Relaxed structures: P63/m Nb3Te4(10-10) on R-3c PrAlO3(10-14)

2 cells of Nb3Te4(10-10) on 2 of PrAlO3(10-14), with [0001] along [20-2-1]; the film is strained by +3.1% and −0.8% in the plane and −1.4% along its normal. The learned potential PET-MAD placed the film on the substrate, for up to three pairs of terminations. DFT then relaxed up to 6 Å on each side of the interface, with the rest of the substrate held and the rest of the film rigid, and the same atoms of each slab alone.

The interface (28 Al, 24 Nb, 84 O, 28 Pr and 32 Te atoms), relaxed in r2SCAN+rVV10:
196
Lattice="0 7.5216 0 -10.6693 0 0 0 0 50.4" pbc="T T F"
O -8.996 3.665 6.929
O -3.661 3.665 6.929
O -7.012 7.427 6.931
O -1.678 7.427 6.931
O -10.628 1.766 7.9
Pr -8.011 1.765 7.885
O -5.293 1.766 7.9
Pr -2.676 1.765 7.885
Pr -7.994 5.529 7.885
O -5.375 5.53 7.898
Pr -2.659 5.529 7.885
O -0.04 5.53 7.898
Al -10.458 3.655 8.024
Al -5.123 3.655 8.024
Al -5.547 7.415 8.025
Al -0.212 7.415 8.025
O -6.769 3.612 9.043
O -1.434 3.612 9.043
O -9.237 7.373 9.048
O -3.902 7.373 9.048
O -9.479 3.704 9.534
O -4.144 3.704 9.534
O -6.528 7.465 9.535
O -1.194 7.465 9.535
Pr -10.66 1.772 10.641
O -8.099 1.779 10.621
Pr -5.325 1.772 10.641
O -2.764 1.779 10.621
Al -7.997 3.659 10.625
Al -2.663 3.659 10.625
O -7.904 5.539 10.621
Pr -5.345 5.533 10.641
O -2.569 5.539 10.621
Pr -0.01 5.533 10.641
Al -8.008 7.421 10.627
Al -2.673 7.421 10.627
O -6.546 3.567 11.835
O -1.211 3.567 11.835
O -9.458 7.328 11.836
O -4.124 7.328 11.836
O -6.798 0.008 12.115
O -1.463 0.008 12.115
O -9.207 3.768 12.115
O -3.872 3.768 12.115
O -10.449 1.789 13.307
Pr -8.002 1.789 13.307
O -5.114 1.789 13.307
Pr -2.667 1.789 13.307
Al -5.335 3.67 13.307
Al 0 3.67 13.307
Pr -8.002 5.55 13.307
O -5.555 5.55 13.307
Pr -2.667 5.55 13.307
O -0.22 5.55 13.307
Al -5.335 7.431 13.307
Al 0 7.431 13.307
O -6.778 3.525 14.523
O -1.444 3.525 14.523
O -9.226 7.286 14.523
O -3.891 7.286 14.523
O -6.558 0.077 14.742
O -1.224 0.077 14.742
O -9.446 3.837 14.742
O -4.111 3.837 14.742
O -8.222 1.812 15.958
Pr -5.335 1.812 15.958
O -2.888 1.812 15.958
Pr 0 1.812 15.958
Al -8.002 3.692 15.958
Al -2.667 3.692 15.958
O -7.782 5.573 15.958
Pr -5.335 5.573 15.958
O -2.447 5.573 15.958
Pr 0 5.573 15.958
Al -8.002 7.453 15.958
Al -2.667 7.453 15.958
O -6.558 3.548 17.174
O -1.224 3.548 17.174
O -9.446 7.308 17.174
O -4.111 7.308 17.174
O -6.778 0.099 17.393
O -1.444 0.099 17.393
O -9.226 3.86 17.393
O -3.891 3.86 17.393
O -10.449 1.835 18.61
Pr -8.002 1.835 18.61
O -5.114 1.835 18.61
Pr -2.667 1.835 18.61
Al -5.335 3.715 18.61
Al 0 3.715 18.61
Pr -8.002 5.596 18.61
O -5.555 5.596 18.61
Pr -2.667 5.596 18.61
O -0.22 5.596 18.61
Al -5.335 7.476 18.61
Al 0 7.476 18.61
O -6.818 3.606 19.786
O -1.487 3.602 19.783
O -9.18 7.365 19.786
O -3.858 7.363 19.79
O -6.526 0.078 20.099
O -1.19 0.088 20.091
O -9.48 3.843 20.104
O -4.149 3.845 20.09
Pr -5.342 1.876 21.249
Al -2.658 7.496 21.245
Pr -10.643 1.864 21.295
O -8.128 1.858 21.293
O -2.816 1.858 21.267
Al -8.009 3.736 21.283
Al -2.663 3.736 21.252
O -7.872 5.617 21.298
Pr -5.363 5.623 21.253
O -2.536 5.615 21.265
Pr 0.001 5.631 21.293
Al -8.012 7.497 21.293
O -6.499 3.682 22.347
O -1.191 3.675 22.389
O -9.521 7.445 22.361
O -4.124 7.434 22.389
O -6.792 0.05 22.844
O -1.47 0.042 22.824
O -3.895 3.811 22.824
O -9.204 3.801 22.865
Al -5.195 7.508 23.824
O -10.637 1.874 23.92
O -5.251 1.85 23.925
Pr -2.689 1.861 23.853
Al -5.52 3.744 23.869
Al -0.175 3.745 23.942
O -0.094 5.627 23.911
O -5.382 5.659 23.937
Pr -2.656 5.662 23.861
Al -10.464 7.504 23.947
Pr -8.02 1.909 24.012
Pr -7.981 5.603 24.011
O -1.842 3.737 24.867
O -8.897 7.492 24.902
O -6.937 3.727 24.961
O -3.733 7.496 25.04
Nb -2.606 3.748 26.811
Nb -3.037 7.508 26.903
Te -10.417 3.754 27.013
Te -0.364 7.514 26.999
Te -4.327 1.972 28.189
Te -4.329 5.522 28.188
Nb -1.478 2.104 28.527
Nb -1.479 5.4 28.524
Te -9.657 1.856 30.166
Te -9.657 5.605 30.166
Te -2.231 7.515 30.59
Te -6.465 3.744 30.721
Te -2.247 3.756 30.742
Te -6.424 7.506 30.694
Nb -4.446 1.893 31.203
Nb -4.447 5.604 31.204
Nb -9.089 3.725 32.153
Nb -9.089 7.486 32.153
Nb -0.728 1.885 32.335
Nb -0.728 5.646 32.335
Nb -5.401 3.756 33.289
Nb -5.401 7.517 33.289
Te -7.576 1.861 33.77
Te -3.386 1.892 33.773
Te -7.576 5.622 33.77
Te -3.386 5.652 33.773
Te -0.154 0.02 34.328
Te -0.154 3.781 34.328
Nb -8.241 3.752 35.887
Nb -8.241 7.513 35.887
Te -5.489 3.736 36.273
Te -5.489 7.496 36.273
Te -9.666 1.875 37.393
Te -9.666 5.636 37.393
Nb -6.915 1.861 37.784
Nb -6.915 5.622 37.784
Te -4.422 1.861 39.447
Te -4.422 5.622 39.447
Te -1.221 3.744 39.71
Te -1.221 7.505 39.71
Te -7.682 3.744 39.888
Te -7.682 7.505 39.888
Nb -9.86 1.865 40.315
Nb -9.86 5.625 40.315
Nb -3.78 3.741 41.41
Nb -3.78 7.502 41.41
Nb -6.244 1.864 41.527
Nb -6.244 5.625 41.527
Nb -0.319 3.748 42.266
Nb -0.319 7.509 42.266
Te -9.028 1.865 43.007
Te -9.028 5.626 43.007
Te -2.323 1.861 43.148
Te -2.323 5.622 43.148
Te -5.619 3.747 43.467
Te -5.619 7.508 43.467

The strained slab of P63/m Nb3Te4(10-10) alone (24 Nb and 32 Te atoms), relaxed in r2SCAN+rVV10:
56
Lattice="0 7.5216 0 -10.6693 0 0 0 0 30.24" pbc="T T F"
Nb -2.789 3.725 6.796
Te -0.12 3.722 6.833
Nb -2.789 7.486 6.796
Te -0.12 7.483 6.833
Te -4.37 1.845 8.061
Te -4.37 5.605 8.061
Nb -1.545 1.843 8.432
Nb -1.545 5.604 8.432
Te -9.686 1.824 10.074
Te -9.686 5.585 10.074
Te -6.456 3.72 10.626
Te -2.262 3.729 10.608
Te -6.456 7.481 10.626
Te -2.262 7.49 10.608
Nb -4.45 1.843 11.111
Nb -4.45 5.604 11.111
Nb -9.111 3.699 12.069
Nb -9.111 7.46 12.069
Nb -0.75 1.859 12.251
Nb -0.75 5.62 12.251
Nb -5.423 3.73 13.205
Nb -5.423 7.491 13.205
Te -7.598 1.835 13.685
Te -3.408 1.866 13.688
Te -7.598 5.596 13.685
Te -3.408 5.627 13.688
Te -0.176 3.755 14.243
Te -0.176 7.516 14.243
Nb -8.263 3.726 15.803
Nb -8.263 7.487 15.803
Te -5.51 3.71 16.189
Te -5.51 7.471 16.189
Te -9.688 1.849 17.309
Te -9.688 5.61 17.309
Nb -6.936 1.835 17.699
Nb -6.936 5.596 17.699
Te -4.443 1.835 19.362
Te -4.443 5.596 19.362
Te -1.243 3.718 19.626
Te -1.243 7.479 19.626
Te -7.703 3.718 19.804
Te -7.703 7.479 19.804
Nb -9.881 1.839 20.231
Nb -9.881 5.6 20.231
Nb -3.802 3.715 21.326
Nb -3.802 7.476 21.326
Nb -6.266 1.838 21.443
Nb -6.266 5.599 21.443
Nb -0.341 3.722 22.182
Nb -0.341 7.483 22.182
Te -9.05 1.84 22.922
Te -9.05 5.6 22.922
Te -2.345 1.835 23.064
Te -2.345 5.596 23.064
Te -5.64 3.722 23.382
Te -5.64 7.482 23.382

The interface (28 Al, 24 Nb, 84 O, 28 Pr and 32 Te atoms), relaxed in r2SCAN+rVV10:
196
Lattice="0 7.5216 0 -10.6693 0 0 0 0 50.4" pbc="T T F"
O -8.996 3.665 6.916
O -3.661 3.665 6.916
O -7.012 7.427 6.918
O -1.678 7.427 6.918
O -10.628 1.766 7.887
Pr -8.011 1.765 7.872
O -5.293 1.766 7.887
Pr -2.676 1.765 7.872
Pr -7.994 5.529 7.871
O -5.375 5.53 7.885
Pr -2.659 5.529 7.871
O -0.04 5.53 7.885
Al -10.458 3.655 8.01
Al -5.123 3.655 8.01
Al -5.547 7.415 8.012
Al -0.212 7.415 8.012
O -6.769 3.612 9.03
O -1.434 3.612 9.03
O -9.237 7.373 9.035
O -3.902 7.373 9.035
O -9.479 3.704 9.52
O -4.144 3.704 9.52
O -6.528 7.465 9.522
O -1.194 7.465 9.522
Pr -10.66 1.772 10.627
O -8.099 1.779 10.607
Pr -5.325 1.772 10.627
O -2.764 1.779 10.607
Al -7.997 3.659 10.611
Al -2.663 3.659 10.611
O -7.904 5.539 10.608
Pr -5.345 5.533 10.627
O -2.569 5.539 10.608
Pr -0.01 5.533 10.627
Al -8.008 7.421 10.613
Al -2.673 7.421 10.613
O -6.546 3.567 11.821
O -1.211 3.567 11.821
O -9.458 7.328 11.823
O -4.124 7.328 11.823
O -6.798 0.008 12.101
O -1.463 0.008 12.101
O -9.207 3.768 12.102
O -3.872 3.768 12.102
O -10.449 1.789 13.294
Pr -8.002 1.789 13.294
O -5.114 1.789 13.294
Pr -2.667 1.789 13.294
Al -5.335 3.67 13.294
Al 0 3.67 13.294
Pr -8.002 5.55 13.294
O -5.555 5.55 13.294
Pr -2.667 5.55 13.294
O -0.22 5.55 13.294
Al -5.335 7.431 13.294
Al 0 7.431 13.294
O -6.778 3.525 14.51
O -1.444 3.525 14.51
O -9.226 7.286 14.51
O -3.891 7.286 14.51
O -6.558 0.077 14.729
O -1.224 0.077 14.729
O -9.446 3.837 14.729
O -4.111 3.837 14.729
O -8.222 1.812 15.945
Pr -5.335 1.812 15.945
O -2.888 1.812 15.945
Pr 0 1.812 15.945
Al -8.002 3.692 15.945
Al -2.667 3.692 15.945
O -7.782 5.573 15.945
Pr -5.335 5.573 15.945
O -2.447 5.573 15.945
Pr 0 5.573 15.945
Al -8.002 7.453 15.945
Al -2.667 7.453 15.945
O -6.558 3.548 17.161
O -1.224 3.548 17.161
O -9.446 7.308 17.161
O -4.111 7.308 17.161
O -6.778 0.099 17.38
O -1.444 0.099 17.38
O -9.226 3.86 17.38
O -3.891 3.86 17.38
O -10.449 1.835 18.596
Pr -8.002 1.835 18.596
O -5.114 1.835 18.596
Pr -2.667 1.835 18.596
Al -5.335 3.715 18.596
Al 0 3.715 18.596
Pr -8.002 5.596 18.596
O -5.555 5.596 18.596
Pr -2.667 5.596 18.596
O -0.22 5.596 18.596
Al -5.335 7.476 18.596
Al 0 7.476 18.596
O -6.827 3.609 19.767
O -1.5 3.607 19.756
O -9.18 7.367 19.762
O -3.84 7.367 19.752
O -6.526 0.08 20.088
O -1.19 0.081 20.089
O -9.488 3.843 20.092
O -4.153 3.843 20.09
Pr -5.333 1.875 21.243
Pr -5.364 5.623 21.241
Pr -10.657 1.862 21.251
O -8.14 1.859 21.275
O -2.808 1.859 21.279
Al -8.012 3.737 21.267
Al -2.67 3.737 21.261
O -7.881 5.619 21.28
O -2.54 5.62 21.281
Pr -0.019 5.635 21.251
Al -8.014 7.499 21.269
Al -2.677 7.499 21.255
O -6.515 3.68 22.336
O -1.156 3.677 22.305
O -9.529 7.446 22.324
O -4.192 7.44 22.297
O -6.829 0.05 22.853
O -1.482 0.053 22.868
O -9.192 3.805 22.873
O -3.874 3.811 22.862
Al -5.531 3.749 23.843
Al -0.204 3.747 23.821
Al -5.168 7.507 23.802
O -10.6 1.89 23.933
O -5.294 1.871 23.886
O -5.428 5.643 23.887
O -0.063 5.627 23.918
Al -10.48 7.511 23.867
Pr -8.014 1.89 23.988
Pr -2.72 1.864 23.977
Pr -7.984 5.635 23.985
Pr -2.675 5.664 23.966
O -1.689 3.74 24.881
O -8.999 7.495 24.912
O -3.746 7.493 24.893
O -6.925 3.732 24.993
Te -0.92 7.463 27.048
Te -0.75 3.722 27.411
Te -4.142 5.585 27.406
Te -4.106 1.879 27.495
Te -8.12 1.797 27.629
Te -8.145 5.644 27.638
Nb -6.174 3.737 28.273
Nb -6.124 7.473 28.3
Nb -0.1 1.583 29.084
Nb -0.154 5.797 29.136
Nb -2.761 3.866 29.2
Nb -2.663 7.383 29.181
Nb -7.184 1.842 30.28
Nb -7.202 5.584 30.288
Te -9.444 3.701 30.697
Te -5.196 3.721 30.84
Te -9.329 7.477 30.8
Te -5.177 7.457 30.856
Te -1.988 1.83 31.069
Te -1.983 5.608 31.203
Nb -10.176 1.833 32.843
Nb -10.176 5.594 32.843
Te -7.424 1.849 33.23
Te -7.424 5.61 33.23
Te -0.932 3.71 34.35
Te -0.932 7.471 34.35
Nb -8.85 3.724 34.74
Nb -8.85 7.485 34.74
Te -6.261 3.758 36.299
Te -6.261 7.519 36.299
Te -9.512 1.839 36.854
Te -3.026 1.866 36.855
Te -9.512 5.6 36.854
Te -3.026 5.627 36.855
Nb -1.012 3.735 37.339
Nb -1.012 7.495 37.339
Nb -5.69 1.86 38.291
Nb -5.69 5.621 38.291
Nb -7.998 3.7 38.472
Nb -7.998 7.461 38.472
Nb -1.996 1.846 39.43
Nb -1.996 5.607 39.43
Te -10.658 3.723 39.928
Te -4.174 3.731 39.909
Te -10.658 7.484 39.928
Te -4.174 7.492 39.909
Te -7.434 1.825 40.459
Te -7.434 5.586 40.459
Nb -4.856 1.842 42.054
Nb -4.856 5.602 42.054
Te -2.007 1.845 42.484
Te -2.007 5.606 42.484
Te -6.329 3.72 43.638
Te -6.329 7.481 43.638
Nb -3.665 3.723 43.688
Nb -3.665 7.484 43.688

The strained slab of P63/m Nb3Te4(10-10) alone (24 Nb and 32 Te atoms), relaxed in r2SCAN+rVV10:
56
Lattice="0 7.5216 0 -10.6693 0 0 0 0 30.24" pbc="T T F"
Te -0.932 3.728 6.889
Te -0.937 7.48 6.881
Te -4.197 1.845 7.227
Te -4.221 5.605 7.182
Te -8.168 1.843 7.356
Te -8.172 5.606 7.365
Nb -6.2 3.724 8.066
Nb -6.198 7.486 8.066
Nb -0.208 1.834 8.82
Nb -0.239 5.612 8.838
Nb -2.77 3.803 8.939
Nb -2.773 7.408 8.939
Nb -7.272 1.847 10.038
Nb -7.283 5.603 10.046
Te -9.486 3.721 10.448
Te -9.481 7.487 10.454
Te -5.257 3.734 10.625
Te -5.259 7.478 10.625
Te -2.07 1.843 10.838
Te -2.051 5.605 10.917
Nb -10.283 1.84 12.55
Nb -10.283 5.601 12.55
Te -7.53 1.856 12.936
Te -7.53 5.617 12.936
Te -1.038 3.717 14.056
Te -1.038 7.477 14.056
Nb -8.956 3.73 14.446
Nb -8.956 7.491 14.446
Te -6.367 0.004 16.005
Te -6.367 3.765 16.005
Te -9.619 1.846 16.56
Te -3.133 1.873 16.562
Te -9.619 5.606 16.56
Te -3.133 5.634 16.562
Nb -1.119 3.741 17.045
Nb -1.119 7.502 17.045
Nb -5.796 1.867 17.997
Nb -5.796 5.628 17.997
Nb -8.104 3.707 18.179
Nb -8.104 7.468 18.179
Nb -2.102 1.852 19.136
Nb -2.102 5.613 19.136
Te -4.281 3.738 19.616
Te -0.095 3.73 19.634
Te -4.281 7.498 19.616
Te -0.095 7.49 19.634
Te -7.54 1.832 20.166
Te -7.54 5.593 20.166
Nb -4.963 1.848 21.76
Nb -4.963 5.609 21.76
Te -2.114 1.851 22.191
Te -2.114 5.612 22.191
Te -6.435 3.727 23.344
Te -6.435 7.488 23.344
Nb -3.771 3.729 23.394
Nb -3.771 7.49 23.394
